Relaxed surfaces of Sr2MnO4 (I4/mmm)

Miller indices refer to the conventional cell with roughly a = 3.8 Å, c = 12.5 Å. A slab's termination, or an adsorbate's site, needn't be the most stable one. Unless it was free, the lattice is the bulk crystal's, which may come from another functional.

A (001) slab (4 Mn, 16 O and 8 Sr atoms), relaxed in r2SCAN+U:
28
Lattice="5.3581 0 0 0 5.3583 0 0 0 25.5303" pbc="T T F"
O 0 0 7.707
O 2.679 2.679 7.707
Sr 2.679 0 7.857
Sr 0 2.679 7.857
Mn 0 0 9.626
O 1.34 1.34 9.625
O 4.019 1.34 9.625
Mn 2.679 2.679 9.626
O 1.34 4.019 9.625
O 4.019 4.019 9.625
Sr 2.679 0 11.45
Sr 0 2.679 11.45
O 0 0 11.584
O 2.679 2.679 11.584
O 2.679 0 13.947
O 0 2.679 13.947
Sr 0 0 14.08
Sr 2.679 2.679 14.08
Mn 2.679 0 15.904
O 1.34 1.34 15.905
O 4.019 1.34 15.905
Mn 0 2.679 15.904
O 1.34 4.019 15.905
O 4.019 4.019 15.905
Sr 0 0 17.674
Sr 2.679 2.679 17.674
O 2.679 0 17.824
O 0 2.679 17.824

A (110) slab (4 Mn, 16 O and 8 Sr atoms), relaxed in r2SCAN+U:
28
Lattice="5.3583 0 0 -2.6792 6.2471 0 0 0 26.1162" pbc="T T F"
O 4.203 0 7.938
Sr -0.004 1.873 9.041
Sr 2.675 4.374 9.041
Mn 2.884 0 9.08
O 2.644 1.89 9.056
O -0.035 4.357 9.056
O 1.179 0 10.245
O 3.878 0 10.555
Mn 0.027 0 11.698
Sr 2.646 1.809 11.734
O -0.013 1.95 11.692
O 2.666 4.297 11.692
Sr -0.033 4.438 11.734
O 1.393 0 12.961
O 4.072 0 13.154
Mn 2.706 0 14.418
Sr -0.033 1.809 14.381
O 2.667 1.95 14.424
O -0.013 4.297 14.424
Sr 2.647 4.438 14.381
O 1.199 0 15.561
O 3.859 0 15.87
Mn 0.205 0 17.036
O -0.035 1.89 17.06
Sr 2.675 1.873 17.075
Sr -0.004 4.374 17.075
O 2.645 4.357 17.06
O 1.524 0 18.178

A (312) slab (10 Mn, 40 O and 20 Sr atoms, net moment 2 μB), relaxed in r2SCAN+U with the first 26 atoms held:
70
Lattice="6.7973 0 0 -2.5734 11.2122 0 0 0 27.1929" pbc="T T F"
O -0.528 3.399 11.479
O 1.584 9.006 11.479
Sr 3.028 0.139 11.728
O 5.013 5.793 11.701
Mn 0 5.121 12.067
O 1.784 4.449 12.433
Sr 3.769 10.103 12.407
O 5.213 1.237 12.655
O 0.528 6.843 12.655
Sr 4.084 3.582 12.904
O -0.728 9.237 12.878
Mn 1.056 8.564 13.244
Sr 0.601 2.334 13.583
O 2.84 7.892 13.61
O -0.528 4.68 13.832
O 1.584 10.286 13.832
O 2.901 1.467 14.055
Sr 5.14 7.026 14.081
Mn 4.685 0.795 14.42
O 6.47 0.123 14.786
Sr 1.657 5.777 14.76
O 5.213 2.517 15.009
O 0.528 8.123 15.009
O 3.957 4.911 15.231
Sr -0.601 10.469 15.258
Mn 5.741 4.238 15.597
Sr 3.778 7.516 7.908
O 0.52 4.426 7.975
O 2.843 9.967 7.966
Sr 4.28 0.853 8.305
O -0.805 6.661 8.363
Mn 0.921 5.97 8.62
O 2.838 5.451 8.834
O 1.61 7.789 9.048
O 6.307 1.982 9.089
Sr -1.964 10.899 9.091
Sr 5.151 4.454 9.324
O 0.378 10.286 9.335
Mn 2.118 9.441 9.621
Sr 1.606 3.295 9.99
O 3.944 8.756 10.066
O 3.933 2.325 10.362
O 0.6 5.592 10.357
O 2.68 11.153 10.351
Sr -0.539 7.936 10.548
Mn 5.77 1.663 10.847
O 0.754 1.007 11.244
Sr 2.729 6.701 11.24
O 0.709 3.557 16.016
Sr 2.64 9.212 15.959
O 4.154 0.421 16.128
O -0.577 5.922 16.198
Sr 2.966 2.605 16.371
O -1.841 8.377 16.433
Mn -0.011 7.668 16.883
Sr 6.366 1.354 17.095
O 1.726 6.895 17.126
O 0.482 9.361 17.449
O 5.267 3.766 17.472
Sr 4.038 6.218 17.473
O 1.878 0.497 17.71
Mn 1.136 11.07 17.997
O 2.913 10.482 18.205
Sr 0.544 5.058 18.386
O -0.705 7.181 18.519
Sr -1.681 9.574 18.632
O 2.946 4.188 18.688
O 4.277 1.678 18.759
Mn 4.407 3.355 18.971
O 5.445 3.952 20.073

A (100) slab (12 Mn, 48 O and 24 Sr atoms), relaxed in r2SCAN+U:
84
Lattice="7.5777 0 0 0 12.4941 0 0 0 24.8721" pbc="T T F"
O 1.942 0 7.502
O 5.731 0 7.502
O 1.88 6.247 7.524
O 5.669 6.247 7.524
Mn 0.06 0 7.604
Mn 3.849 0 7.604
O 3.729 1.906 7.748
O 7.518 1.906 7.748
Sr 3.768 4.39 7.749
Sr 7.557 4.39 7.749
Sr 3.768 8.104 7.749
Sr 7.557 8.104 7.749
O 3.729 10.588 7.748
O 7.518 10.588 7.748
O 1.878 4.285 9.424
O 5.667 4.285 9.424
Mn 1.879 6.247 9.439
Mn 5.668 6.247 9.439
O 1.878 8.21 9.424
O 5.667 8.21 9.424
O 3.774 6.247 9.46
O 7.563 6.247 9.46
Sr 1.905 1.749 9.614
Sr 5.694 1.749 9.614
Sr 1.905 10.745 9.614
Sr 5.694 10.745 9.614
O 0.019 0 9.733
O 3.808 0 9.733
O 1.883 6.247 11.359
O 5.672 6.247 11.359
Sr 3.781 4.457 11.464
Sr 7.57 4.457 11.464
Sr 3.781 8.037 11.464
Sr 7.57 8.037 11.464
Mn 0.012 0 11.554
O 1.905 0 11.585
Mn 3.801 0 11.554
O 5.694 0 11.585
O 0.006 1.956 11.562
O 3.794 1.956 11.562
O 0.006 10.538 11.562
O 3.794 10.538 11.562
O 1.888 4.291 13.31
O 5.677 4.291 13.31
Mn 1.882 6.247 13.318
O 3.778 6.247 13.287
Mn 5.671 6.247 13.318
O 7.567 6.247 13.287
O 1.888 8.203 13.31
O 5.677 8.203 13.31
Sr 1.902 1.79 13.408
Sr 5.69 1.79 13.408
Sr 1.902 10.704 13.408
Sr 5.69 10.704 13.408
O 0.011 0 13.514
O 3.8 0 13.514
O 1.875 6.247 15.139
O 5.663 6.247 15.139
Sr 3.778 4.498 15.258
Sr 7.567 4.498 15.258
Sr 3.778 7.996 15.258
Sr 7.567 7.996 15.258
Mn 0.015 0 15.433
O 1.909 0 15.412
Mn 3.804 0 15.433
O 5.698 0 15.412
O 0.016 1.962 15.448
O 3.805 1.962 15.448
O 0.016 10.532 15.448
O 3.805 10.532 15.448
Sr 1.914 1.857 17.123
Sr 5.703 1.857 17.123
O 1.954 4.341 17.124
O 5.742 4.341 17.124
O 1.954 8.153 17.124
O 5.742 8.153 17.124
Sr 1.914 10.638 17.123
Sr 5.703 10.638 17.123
O 0.014 0 17.348
O 3.803 0 17.348
Mn 1.834 6.247 17.268
Mn 5.623 6.247 17.268
O 3.741 6.247 17.37
O 7.53 6.247 17.37

A (310) slab (10 Mn, 40 O and 20 Sr atoms), relaxed in r2SCAN+U with the first 26 atoms held:
70
Lattice="8.6552 0 0 -0.3626 8.6476 0 0 0 27.3815" pbc="T T F"
Sr 6.525 0.383 11.894
O 4.718 2.115 11.894
Mn 3.317 3.459 11.894
O 1.916 4.803 11.894
Sr 0.109 6.535 11.894
O 2.073 2.162 12.493
O 6.219 6.486 12.493
Mn 0.829 0.865 13.092
O 8.083 2.209 13.092
Sr 6.277 3.941 13.092
Sr 3.674 6.436 13.092
O 1.868 8.168 13.092
O 3.732 3.891 13.691
O 7.878 8.215 13.691
Sr 3.789 1.346 14.29
Sr 1.186 3.842 14.29
O 8.035 5.574 14.29
Mn 6.634 6.918 14.29
O 5.233 8.262 14.29
O 1.244 1.297 14.889
O 5.39 5.621 14.889
Sr 7.354 1.248 15.488
O 5.548 2.98 15.488
Mn 4.146 4.324 15.488
O 2.745 5.668 15.488
Sr 0.938 7.4 15.488
O 7.682 8.011 7.757
O 3.915 1.768 7.972
O 1.603 3.985 7.972
Mn 2.35 2.451 8.276
Sr 8.04 5.74 8.356
Sr 5.398 8.274 8.356
O 1.206 1.258 8.839
O 5.41 5.641 8.826
Mn 8.233 8.586 9.368
O 7.167 1.293 9.527
O 0.991 7.215 9.527
Sr 5.452 3.101 9.564
Sr 2.87 5.577 9.564
O 2.933 3.058 10.122
O 7.042 7.344 10.141
O 7.235 4.683 10.594
Mn 5.803 6.052 10.62
O 4.376 7.425 10.594
Sr 2.873 0.448 10.736
Sr 0.327 2.89 10.736
O 0.43 0.448 11.299
O 4.566 4.762 11.284
O 7.052 7.354 16.017
O 2.916 3.041 16.141
Sr 7.15 4.896 16.693
Sr 4.592 7.349 16.693
O 3.094 0.381 16.772
Mn 1.67 1.742 16.786
O 0.251 3.108 16.772
O 4.586 4.782 17.283
O 0.454 0.473 17.421
Sr 4.607 2.268 17.928
Sr 2.073 4.698 17.928
Mn 7.468 7.788 17.944
O 6.52 0.612 17.962
O 0.338 6.54 17.962
O 6.266 6.534 18.542
O 2.042 2.129 18.562
Sr 8.081 2.237 18.906
Sr 1.896 8.168 18.906
O 6.293 3.852 19.026
Mn 5.036 5.252 18.964
O 3.585 6.449 19.026
O 3.949 4.118 19.828
